Relaxed surfaces of Cs2Si2Te2S3 (P213)

Miller indices refer to the conventional cell with roughly a = 13.9 Å. A slab's termination, or an adsorbate's site, needn't be the most stable one. Unless it was free, the lattice is the bulk crystal's, which may come from another functional.

A (111) slab (32 Cs, 48 S, 32 Si and 32 Te atoms), relaxed in r2SCAN+rVV10 with the first 66 atoms held:
144
Lattice="19.6582 0 0 9.8291 17.0245 0 0 0 32.3385" pbc="T T F"
Cs 13.278 3.068 12.747
Cs 5.847 3.992 12.747
Cs 10.362 9.965 12.747
Si 21.019 4.383 12.938
Si 12.945 13.655 12.938
Si 25.011 16.011 12.938
S 9.71 3.641 12.991
S 11.65 6.589 12.991
S 8.127 6.795 12.991
Si 19.22 7.424 13.044
Si 23.277 12.933 13.044
Si 16.478 13.692 13.044
Cs 23.747 8.035 13.397
Cs 14.744 9.466 13.397
Cs 20.484 16.548 13.397
Si 9.829 5.675 13.728
S 20.462 6.084 14.195
Te 18.48 9.382 14.213
Te 21.952 11.313 14.213
S 14.697 13.287 14.195
Te 18.543 13.354 14.213
S 23.816 14.678 14.195
Te 15.922 0.741 14.394
Te 2.51 2.865 14.394
Te 11.055 13.418 14.394
Cs 0 0 14.746
Cs 17.854 4.017 15.433
Cs 26.91 13.453 15.433
Cs 14.21 16.578 15.433
Te 9.829 5.675 16.123
Te 12.45 1.385 16.215
Te 4.803 5.55 16.215
Te 12.234 10.09 16.215
Cs 21.124 8.604 16.955
Cs 16.548 11.453 16.955
Cs 21.303 13.992 16.955
S 15.128 8.153 17.414
S 24.692 9.025 17.414
S 19.154 16.871 17.414
Cs 7.492 3.249 17.826
Cs 13.099 4.864 17.826
Cs 8.897 8.912 17.826
Si 11.125 0.823 18.132
S 19.705 2.025 18.082
Te 15.859 2.065 18.139
Te 3.688 2.258 18.139
Si 4.979 6.979 18.132
Si 13.383 9.223 18.132
Te 9.94 12.701 18.139
S 11.56 15.971 18.082
S 27.71 16.053 18.082
Te 18.332 6.44 18.288
Te 24.573 12.656 18.288
Te 16.07 14.953 18.288
Si 1.799 0.964 18.848
Si 17.924 1.076 18.848
Si 9.764 14.985 18.848
Si 16.377 7.569 19.087
Si 24.573 10.398 19.087
Si 18.025 16.082 19.087
S 22.842 6.585 19.317
S 13.94 10.974 19.317
S 22.192 16.489 19.317
S 10.585 2.489 19.394
S 6.692 6.613 19.394
S 12.21 7.923 19.394
Te 22.011 7.377 8.161
Te 15.042 11.299 8.161
Te 21.922 15.373 8.161
Cs 13.561 1.824 8.331
Cs 4.628 4.369 8.331
Cs 11.299 10.832 8.331
S 19.215 5.407 9.431
Cs 17.22 8.353 9.421
Cs 23.473 10.736 9.421
S 25.027 13.937 9.431
S 14.733 14.705 9.431
Cs 18.282 14.96 9.421
Te 10.186 1.377 10.071
S 8.078 4.635 10.076
S 11.605 4.678 10.076
Si 20.938 6.492 10.123
Te 5.929 7.515 10.071
S 9.804 7.711 10.076
Te 13.373 8.132 10.071
Si 14.811 12.67 10.123
Si 23.225 14.887 10.123
Te 5.094 1.266 10.244
Te 16.015 3.778 10.244
Te 8.379 11.98 10.244
Si 9.845 3.644 10.809
Si 8.062 6.677 10.809
Si 11.58 6.704 10.809
Si 18.046 4.701 11.097
Si 26.222 13.278 11.097
Si 14.707 16.07 11.097
S 22.215 5.165 11.31
S 13.024 12.227 11.31
S 23.735 16.656 11.31
S 20.364 8.167 11.365
S 16.549 12.329 11.365
S 22.061 13.553 11.365
S 19.265 3.334 12.249
S 26.796 15.017 12.249
S 12.913 15.698 12.249
S 17.459 6.352 12.394
S 25.085 11.944 12.394
S 16.43 15.753 12.394
S 16.939 9.355 20.209
S 22.745 9.993 20.209
S 19.29 14.702 20.209
S 7.645 0.695 20.387
S 15.234 6.273 20.387
S 6.609 10.057 20.387
Cs 20.179 4.228 20.694
Cs 13.231 14.459 20.694
Cs 25.565 15.362 20.694
S 1.819 0.906 21.017
S 17.964 1.122 21.017
Si 22.773 7.959 20.976
Si 15.164 10.347 20.976
S 9.704 14.996 21.017
Si 21.037 15.743 20.976
Si 9.405 1.771 21.093
Si 13.422 7.26 21.093
Si 6.66 7.994 21.093
Cs 19.658 11.35 21.308
Cs 13.693 2.356 21.368
Cs 5.023 3.988 21.368
Cs 10.771 10.68 21.368
Si 0 0 21.812
S 10.632 0.375 22.238
S 4.838 7.63 22.238
S 14.018 9.02 22.238
Te 20.835 7.739 22.422
Te 15.943 12.135 22.422
Te 22.196 14.174 22.422
Te 8.657 3.563 22.456
Te 12.244 5.715 22.456
Te 8.586 7.746 22.456
Cs 17.01 7.44 23.17
Cs 24.368 11.011 23.17
Cs 17.597 15.598 23.17
Te 0 0 24.18

A (110) slab (32 Cs, 48 S, 32 Si and 32 Te atoms), relaxed in r2SCAN+rVV10 with the first 102 atoms held:
144
Lattice="13.9004 0 0 0 19.6582 0 0 0 38.7224" pbc="T T F"
Cs 2.859 6.559 12.523
S 5.125 16.474 12.746
Cs 11.009 0 12.815
S 5.192 12.966 12.793
Te 12.989 7.208 13.216
Si 7.306 13.01 13.35
Si 7.214 16.543 13.285
Cs 1.54 12.167 13.455
Cs 11.042 15.277 13.634
S 8.775 5.671 13.72
S 5.475 4.411 13.811
Si 6.686 6.21 13.788
Te 0.912 15.97 14.283
Te 0.755 3.799 14.394
S 0.689 19.611 14.37
Te 7.705 10.944 14.5
S 7.639 14.791 14.523
Te 7.862 18.432 14.611
Si 13.636 8.534 15.105
S 12.425 10.333 15.083
S 1.825 9.073 15.173
Cs 4.092 19.125 15.259
Cs 8.49 2.577 15.438
Si 0.356 1.734 15.544
Si 0.264 17.859 15.609
Te 6.039 7.536 15.678
S 12.142 1.778 16.101
Cs 4.059 14.744 16.078
S 12.075 17.928 16.148
Cs 9.809 8.184 16.371
Te 4.461 11.007 16.793
Cs 2.891 5.74 16.904
S 13.211 7.295 16.857
Si 12.746 11.462 16.904
Te 11.363 13.418 16.904
Si 2.188 10.268 16.969
S 0.932 12.035 17.023
Si 11.712 0.065 17.343
S 1.644 1.702 17.289
S 1.475 17.837 17.408
Cs 7.736 12.939 17.836
Te 6.196 17.254 18.019
Te 9.439 19.547 18.082
Te 9.488 4.915 18.23
Si 1.155 0 18.537
Si 13.544 8.469 18.638
S 12.256 10.214 18.606
Cs 13.115 3.982 18.708
S 1.758 9.026 18.682
S 12.969 0.119 19.11
Cs 12.36 16.209 19.242
Cs 5.41 8.363 19.481
S 6.019 4.795 19.613
Cs 6.164 0.932 20.014
S 8.709 15.547 20.041
S 5.306 14.359 20.117
Si 6.594 16.104 20.084
Si 8.105 4.915 20.185
Te 2.538 0 20.493
Te 2.489 5.026 20.64
Te 13.146 7.319 20.703
Cs 0.786 11.633 20.886
S 8.426 6.736 21.315
S 8.594 3.213 21.434
Si 4.762 4.85 21.38
S 7.882 12.538 21.699
Te 4.413 11.155 21.818
Si 5.795 13.11 21.818
Si 9.138 14.305 21.754
Cs 9.841 18.832 21.818
Te 11.412 13.565 21.93
S 6.261 17.278 21.866
Cs 2.859 16.388 22.352
S 5.192 3.137 22.622
S 5.125 6.645 22.575
Cs 11.009 9.829 22.644
Te 12.989 17.037 23.045
Si 7.214 6.714 23.114
Si 7.306 3.18 23.179
Cs 1.54 2.338 23.284
Cs 11.042 5.448 23.463
S 8.775 15.5 23.549
S 5.475 14.24 23.64
Si 6.686 16.039 23.617
Te 0.912 6.141 24.112
S 0.689 9.782 24.199
Te 0.755 13.628 24.223
Te 7.705 1.115 24.329
S 7.639 4.962 24.352
Te 7.862 8.603 24.44
S 12.425 0.504 24.912
Si 13.636 18.363 24.934
S 1.825 18.902 25.002
Cs 4.092 9.296 25.088
Cs 8.49 12.406 25.267
Si 0.264 8.03 25.438
Si 0.356 11.563 25.373
Te 6.039 17.365 25.507
Cs 4.059 4.915 25.907
S 12.142 11.607 25.93
S 12.075 8.099 25.977
Cs 9.809 18.014 26.2
Te 6.074 7.7 8.382
Te 9.571 14.837 8.434
Cs 5.909 11.241 9.737
S 6.069 14.767 9.811
Cs 6.069 18.365 9.785
S 8.662 5.668 10.17
Si 6.583 6.297 10.243
S 5.259 4.569 10.275
Si 8.181 14.771 10.336
Te 2.532 14.563 10.687
Cs 0.867 2.372 10.953
Si 4.76 14.683 11.537
S 8.571 13.034 11.593
S 8.503 16.559 11.557
Cs 9.639 8.778 11.818
Te 4.34 1.362 11.937
S 7.831 2.697 11.9
Si 5.766 3.324 11.95
Si 9.088 4.462 11.895
Te 11.364 3.694 12.07
S 6.249 7.439 12.062
Te 4.414 1.22 26.652
S 13.199 17.134 26.661
Si 2.138 0.452 26.828
Si 12.717 1.59 26.773
S 0.881 2.217 26.822
Te 11.29 3.553 26.786
Cs 2.689 15.795 26.904
S 1.621 11.539 27.13
S 1.553 8.014 27.166
Si 11.71 9.89 27.186
Cs 7.817 2.542 27.769
Te 9.482 10.009 28.035
S 12.209 0.345 28.448
Si 1.23 9.802 28.387
Si 13.533 18.276 28.48
S 1.711 18.904 28.552
Cs 13.019 6.208 28.938
S 13.02 9.806 28.912
Cs 12.86 13.331 28.985
Te 2.621 9.736 30.289
Te 13.024 16.873 30.34

A (111) slab (32 Cs, 48 S, 32 Si and 32 Te atoms), relaxed in r2SCAN+rVV10 with the first 60 atoms held:
144
Lattice="19.6582 0 0 9.8291 17.0245 0 0 0 31.7436" pbc="T T F"
S 19.274 3.35 12.951
S 26.778 15.017 12.951
S 12.922 15.683 12.951
S 17.452 6.367 13.145
S 25.077 11.931 13.145
S 16.446 15.751 13.145
Cs 13.278 3.068 13.53
Cs 5.847 3.992 13.53
Cs 10.362 9.965 13.53
Si 21.019 4.383 13.721
Si 12.945 13.655 13.721
Si 25.011 16.011 13.721
S 9.71 3.641 13.773
S 11.65 6.589 13.773
S 8.127 6.795 13.773
Si 19.22 7.424 13.827
Si 23.277 12.933 13.827
Si 16.478 13.692 13.827
Cs 23.747 8.035 14.18
Cs 14.744 9.466 14.18
Cs 20.484 16.548 14.18
Si 9.829 5.675 14.511
S 20.462 6.084 14.977
Te 18.48 9.382 14.995
Te 21.952 11.313 14.995
S 14.697 13.287 14.977
Te 18.543 13.354 14.995
S 23.816 14.678 14.977
Te 15.922 0.741 15.177
Te 2.51 2.865 15.177
Te 11.055 13.418 15.177
Cs 0 0 15.528
Cs 17.854 4.017 16.215
Cs 26.91 13.453 16.215
Cs 14.21 16.578 16.215
Te 9.829 5.675 16.906
Te 12.45 1.385 16.998
Te 4.803 5.55 16.998
Te 12.234 10.09 16.998
Cs 21.124 8.604 17.738
Cs 16.548 11.453 17.738
Cs 21.303 13.992 17.738
S 15.128 8.153 18.197
S 24.692 9.025 18.197
S 19.154 16.871 18.197
Cs 7.492 3.249 18.609
Cs 13.099 4.864 18.609
Cs 8.897 8.912 18.609
Si 11.125 0.823 18.914
S 19.705 2.025 18.865
Te 15.859 2.065 18.922
Te 3.688 2.258 18.922
Si 4.979 6.979 18.914
Si 13.383 9.223 18.914
Te 9.94 12.701 18.922
S 11.56 15.971 18.865
S 27.71 16.053 18.865
Te 18.332 6.44 19.071
Te 24.573 12.656 19.071
Te 16.07 14.953 19.071
Te 19.658 11.35 8.484
Cs 7.526 2.045 8.572
Cs 14.124 5.495 8.572
Cs 7.837 9.485 8.572
Te 22.163 7.015 8.861
Te 14.652 11.348 8.861
Te 22.16 15.686 8.861
Cs 21.285 2.857 9.813
Cs 11.49 14.187 9.813
Cs 26.199 17.005 9.813
S 19.152 5.544 10.181
S 24.939 13.814 10.181
S 14.884 14.691 10.181
Cs 17.496 9.184 10.479
Cs 22.615 10.56 10.479
Cs 18.864 14.305 10.479
Te 10.349 1.395 10.798
Te 5.863 7.364 10.798
Te 13.275 8.265 10.798
S 8.117 4.601 10.858
S 11.615 4.729 10.858
Si 20.983 6.512 10.873
S 9.755 7.695 10.858
Si 14.806 12.622 10.873
Si 23.186 14.916 10.873
Te 4.829 1.274 10.961
Te 16.14 3.545 10.961
Te 8.518 12.205 10.961
Si 9.885 3.627 11.616
Si 8.028 6.651 11.616
Si 11.575 6.747 11.616
Si 18.05 4.753 11.849
Si 26.175 13.256 11.849
Si 14.749 16.04 11.849
S 22.201 5.152 12.082
S 20.428 8.157 12.149
S 13.019 12.247 12.082
S 16.508 12.279 12.149
S 22.038 13.613 12.149
S 23.754 16.651 12.082
Si 1.786 0.977 19.66
Si 17.919 1.058 19.66
Si 9.782 14.989 19.66
Si 16.367 7.565 19.889
Si 24.581 10.392 19.889
Si 18.026 16.092 19.889
S 10.591 2.514 20.135
S 6.711 6.595 20.135
S 22.864 6.607 20.106
S 12.185 7.915 20.135
S 13.948 10.945 20.106
S 22.163 16.498 20.106
S 16.943 9.325 20.995
S 22.769 10.011 20.995
S 19.262 14.713 20.995
S 7.602 0.745 21.106
S 15.212 6.211 21.106
S 6.673 10.069 21.106
S 1.763 1.016 21.805
S 17.897 1.019 21.805
Si 9.369 1.781 21.811
Cs 19.59 4.238 21.755
Si 13.431 7.224 21.811
Si 6.687 8.02 21.811
Si 22.84 7.992 21.787
Si 15.16 10.273 21.787
Cs 25.851 14.846 21.755
S 9.828 14.99 21.805
Cs 13.533 14.965 21.755
Si 20.975 15.784 21.787
Cs 13.694 2.142 22.24
Cs 4.837 4.094 22.24
Cs 10.956 10.788 22.24
Si 0 0 22.767
Cs 19.658 11.35 22.839
S 10.55 0.443 23.011
Te 8.652 3.783 22.951
Te 12.056 5.602 22.951
Te 8.779 7.64 22.951
S 4.938 7.667 23.011
S 14 8.915 23.011
Te 20.889 7.59 23.121
Te 15.787 12.163 23.121
Te 22.298 14.296 23.121

A (100) slab (16 Cs, 24 S, 16 Si and 16 Te atoms), relaxed in r2SCAN+rVV10 with the first 36 atoms held:
72
Lattice="13.9004 0 0 0 13.9004 0 0 0 32.2532" pbc="T T F"
Si 9.138 13.544 12.916
Si 6.686 2.188 13.008
S 8.775 1.758 13.34
Te 6.039 4.461 13.406
Cs 9.809 5.41 13.437
S 12.256 8.426 13.583
Te 11.412 13.146 13.563
Si 5.795 12.746 13.806
S 7.882 12.256 14.127
Cs 0.786 11.042 14.192
S 5.475 0.932 14.295
S 13.211 5.125 14.41
S 1.758 7.639 14.477
Si 13.544 7.214 14.84
Te 0.755 0.912 15.14
Te 4.413 11.363 15.189
Cs 2.891 4.059 15.543
Cs 5.41 7.736 15.51
Cs 8.49 0.786 16.743
Cs 11.009 11.009 16.711
Te 9.488 4.413 17.064
Te 13.146 7.862 17.113
Si 0.356 0.264 17.414
S 12.142 0.689 17.777
S 0.689 12.075 17.843
S 8.426 7.882 17.958
Cs 13.115 4.092 18.062
S 6.019 5.306 18.126
Si 8.105 5.795 18.447
S 1.644 1.475 18.67
Te 2.489 6.196 18.69
Te 7.862 11.412 18.847
Cs 4.092 12.36 18.816
S 5.125 8.709 18.913
Si 7.214 9.138 19.246
Si 4.762 6.594 19.337
Te 6.22 13.171 8.139
Cs 9.574 2.785 9.977
Cs 12.317 12.672 10.003
Te 11.066 9.218 10.128
Cs 7.211 9.878 10.279
Si 6.608 13.667 10.427
S 8.72 13.208 10.826
S 6.283 1.856 10.898
S 12.348 5.948 11.043
S 0.825 8.577 11.132
Si 12.67 8.036 11.49
S 5.312 12.48 11.706
Te 13.012 2.456 11.821
Te 4.399 7.908 11.832
Cs 2.923 1.735 11.862
S 1.803 5.218 11.914
Si 13.638 4.754 12.282
Si 2.135 7.336 12.347
Si 11.765 0.386 19.906
Si 0.263 11.704 19.971
S 12.097 12.169 20.339
Te 9.502 0.958 20.421
Cs 10.978 8.685 20.391
Te 0.888 9.407 20.432
S 8.589 5.53 20.547
Si 1.231 1.086 20.763
S 13.075 1.627 21.121
S 1.552 12.898 21.21
S 5.18 6.258 21.427
S 7.617 8.806 21.355
Si 7.293 6.716 21.827
Cs 6.689 2.928 21.974
Te 2.834 2.268 22.125
Cs 1.583 5.722 22.25
Cs 4.326 9.735 22.276
Te 7.681 6.22 24.115

A (201) slab (32 Cs, 48 S, 32 Si and 32 Te atoms), relaxed in r2SCAN+rVV10 with the first 94 atoms held:
144
Lattice="13.9004 0 0 0 31.0823 0 0 0 32.5138" pbc="T T F"
S 0.689 5.37 12.314
S 13.211 13.122 12.351
Cs 8.49 8.198 12.497
Si 6.594 22.5 12.628
S 8.709 21.958 12.762
Te 7.862 4.328 12.915
Si 0.356 7.431 12.864
Cs 2.891 11.662 12.887
S 5.192 29.65 12.919
Cs 11.042 1.026 12.986
S 12.256 16.444 13.088
S 5.306 20.855 13.21
Cs 4.092 5.19 13.311
Te 0.912 1.889 13.382
S 12.142 7.649 13.378
Cs 9.841 25.637 13.41
Si 7.306 29.867 13.433
S 1.758 15.341 13.535
Si 13.544 14.799 13.67
Cs 1.54 29.101 13.8
S 6.261 24.176 13.946
S 7.639 0.846 13.984
Si 0.264 4.1 14.043
Te 9.488 11.298 14.406
S 12.075 4.336 14.533
S 1.644 7.953 14.529
Cs 5.41 14.966 14.503
Cs 2.859 23.487 14.689
Cs 0.786 18.512 14.802
Si 9.138 21.321 14.78
Si 11.712 6.417 15.098
Te 12.989 24.321 15.141
Cs 13.115 10.565 15.155
Si 5.795 20.208 15.219
Te 11.412 20.675 15.181
Te 7.705 28.272 15.177
S 7.882 19.627 15.287
Cs 4.059 1.293 15.473
S 1.475 4.648 15.757
S 6.019 11.622 15.756
Te 4.413 18.353 15.838
Te 9.439 6.484 15.856
S 12.425 27.876 15.924
Te 13.146 14.361 15.993
Si 6.686 23.555 16
S 8.775 23.022 16.105
Si 1.155 6.733 16.252
Si 8.105 11.916 16.262
S 1.825 26.709 16.408
Te 6.196 4.288 16.521
Si 13.636 26.176 16.514
S 5.475 21.856 16.59
Te 11.363 0.296 16.676
Te 2.489 12.166 16.658
S 12.969 7.027 16.758
S 8.426 14.001 16.757
Cs 11.009 17.356 17.04
S 0.932 30.104 17.227
Te 0.755 21.46 17.336
Te 4.461 29.057 17.333
Si 12.746 29.523 17.295
Cs 6.164 8.085 17.359
Si 4.762 12.233 17.415
Te 6.039 25.411 17.373
Cs 7.736 0.137 17.712
Si 2.188 28.411 17.734
Cs 9.809 26.245 17.825
Cs 12.36 3.684 18.011
S 8.594 10.697 17.984
S 5.125 14.314 17.981
Te 2.538 7.351 18.107
Si 7.214 14.549 18.471
S 0.689 17.803 18.53
S 13.211 25.555 18.568
Cs 8.49 20.631 18.714
Si 6.594 3.85 18.844
S 8.709 3.308 18.979
S 5.192 11.001 19.135
Te 7.862 16.761 19.131
Si 0.356 19.864 19.08
Cs 2.891 24.095 19.104
Cs 11.042 13.459 19.203
S 12.256 28.877 19.304
S 5.306 2.205 19.426
Cs 4.092 17.623 19.528
Cs 9.841 6.987 19.626
Si 7.306 11.218 19.65
Te 0.912 14.321 19.599
S 12.142 20.082 19.595
S 1.758 27.774 19.752
Si 13.544 27.232 19.886
Cs 1.54 10.452 20.016
S 6.261 5.527 20.163
S 7.639 13.279 20.2
Te 9.653 29.818 8.348
Te 12.888 11.855 8.948
S 6.086 30.427 9.526
S 12.477 15.405 9.695
Si 8.187 30.572 10.034
S 1.841 14.21 10.18
Si 13.649 13.676 10.261
Te 11.183 18.734 10.399
Te 6.146 23.1 10.357
Cs 5.981 27.113 10.444
Te 2.54 30.429 10.466
S 8.518 1.574 10.605
Cs 7.247 19.15 10.711
Cs 11.334 4.643 10.97
S 0.951 17.654 11.015
Te 0.737 8.99 11.108
Si 12.778 17.031 11.051
Te 4.526 16.457 11.229
Si 4.777 30.902 11.173
Cs 9.991 13.847 11.391
Si 2.177 15.912 11.464
S 5.116 1.904 11.772
Cs 12.263 21.902 11.751
S 8.579 29.323 11.796
Si 7.21 2.093 12.224
Si 0.259 16.557 20.29
S 12.066 16.745 20.741
S 1.629 20.409 20.718
Cs 5.313 27.83 20.763
Si 9.127 2.738 21.05
Cs 3.041 4.802 21.122
Te 11.476 2.192 21.284
Si 11.727 18.83 21.341
Te 7.687 9.659 21.406
S 7.902 0.995 21.499
Si 5.828 1.618 21.463
Cs 4.384 14.006 21.544
Cs 0.297 30.581 21.802
S 1.568 17.076 21.909
Te 9.49 19.303 22.047
Cs 12.931 22.619 22.069
Te 4.233 30.998 22.114
Te 13.096 26.632 22.157
S 8.791 4.439 22.334
Si 6.698 4.974 22.253
Si 1.236 19.16 22.479
S 5.527 3.245 22.819
S 13.037 19.305 22.987
Te 5.938 6.795 23.566
Te 2.703 19.914 24.166
